Relaxed structures from a DFT study of a free-standing 0.93 nm thick (100) film of Mo3Al (Pm-3n); 7 atomic layers, both faces Al/Mo-terminated

They can include metastable forms, forms that only their symmetry keeps from distorting, and reference structures, such as a clean host or a free molecule. Many lattices were held, and may come from another functional.

A film (4 Al and 11 Mo atoms), relaxed in PBEsol:
15
Lattice="4.9501 0 0 0 4.9501 0 0 0 22.4" pbc="T T F"
Al 2.475 2.475 7.434
Mo 1.272 0 7.715
Mo 3.678 0 7.715
Mo 0 2.475 8.636
Al 0 0 10.026
Mo 2.475 1.243 9.972
Mo 2.475 3.707 9.972
Mo 0 2.475 11.2
Mo 1.232 0 12.428
Mo 3.718 0 12.428
Al 2.475 2.475 12.374
Mo 0 2.475 13.764
Mo 2.475 1.203 14.685
Mo 2.475 3.747 14.685
Al 0 0 14.966

A film (4 Al and 11 Mo atoms), relaxed in r2SCAN:
15
Lattice="4.9501 0 0 0 4.9501 0 0 0 22.4" pbc="T T F"
Al 2.475 2.475 7.417
Mo 1.27 0 7.676
Mo 3.68 0 7.676
Mo 0 2.475 8.6
Al 0 0 10.006
Mo 2.475 1.244 9.968
Mo 2.475 3.706 9.968
Mo 0 2.475 11.2
Mo 1.231 0 12.432
Mo 3.719 0 12.432
Al 2.475 2.475 12.394
Mo 0 2.475 13.8
Mo 2.475 1.205 14.724
Mo 2.475 3.746 14.724
Al 0 0 14.983
